Relaxed point defects in InSe (P63/mmc)

Each is one defect in a periodic cell, named by the atoms that it adds and removes. Nearby atoms may have rearranged, and its site needn't be the most stable one. Unless it was free, the lattice is the bulk crystal's, which may come from another functional.

One interstitial Se atom (In28Se29), loosely relaxed in r2SCAN+rVV10:
57
Lattice="-8.0333 6.957 0 -10.0416 -3.4785 0 -2.0083 3.4785 16.9321" pbc="T T T"
Se -2.021 1.452 1.238
Se -7.804 4.531 1.215
Se -12.187 4.597 1.419
Se -14.02 1.19 1.597
Se -10.005 1.218 1.579
Se -6.015 1.205 1.61
Se -8.076 -2.299 1.67
In -9.978 5.868 1.838
In -6.014 -1.116 2.845
In -3.948 2.323 2.826
In -12.005 2.358 2.839
In -8.033 2.446 2.83
In -10.135 -1.149 2.855
In -16.122 2.28 2.853
Se -9.118 6.194 4.22
In -10.124 -1.135 5.622
In -3.941 2.323 5.624
In -12.001 2.362 5.62
In -8.021 2.456 5.627
In -14.036 5.838 5.617
In -6.055 5.762 5.623
In -9.968 5.873 6.603
Se -6.006 1.203 6.843
Se -16.099 4.664 6.801
Se -14.005 1.185 6.87
Se -9.995 1.232 6.883
Se -12.172 4.6 7.043
Se -2.017 1.449 7.217
Se -7.8 4.541 7.243
Se -12.026 2.286 10.023
Se -8.002 2.278 10.031
Se -18.037 5.782 10.047
Se -14.052 5.805 10.028
Se -5.977 5.812 10.046
Se -4.021 2.309 10.073
Se -10.023 5.792 10.054
In -10.019 1.149 11.3
In -6.02 1.139 11.342
In -14.036 1.158 11.32
In -16.038 4.641 11.328
In -12.064 4.609 11.276
In -7.986 4.607 11.268
In -10.023 8.134 11.312
In -8.02 4.612 14.044
In -10.019 1.158 14.071
In -16.036 4.632 14.1
In -12.032 4.618 14.057
In -3.998 4.655 14.1
In -14.069 8.071 14.122
In -9.988 8.087 14.096
Se -12.01 2.313 15.349
Se -18.036 5.806 15.349
Se -10.017 5.754 15.325
Se -6.034 5.779 15.337
Se -12.022 9.258 15.333
Se -8.023 2.32 15.36
Se -14.015 5.752 15.38
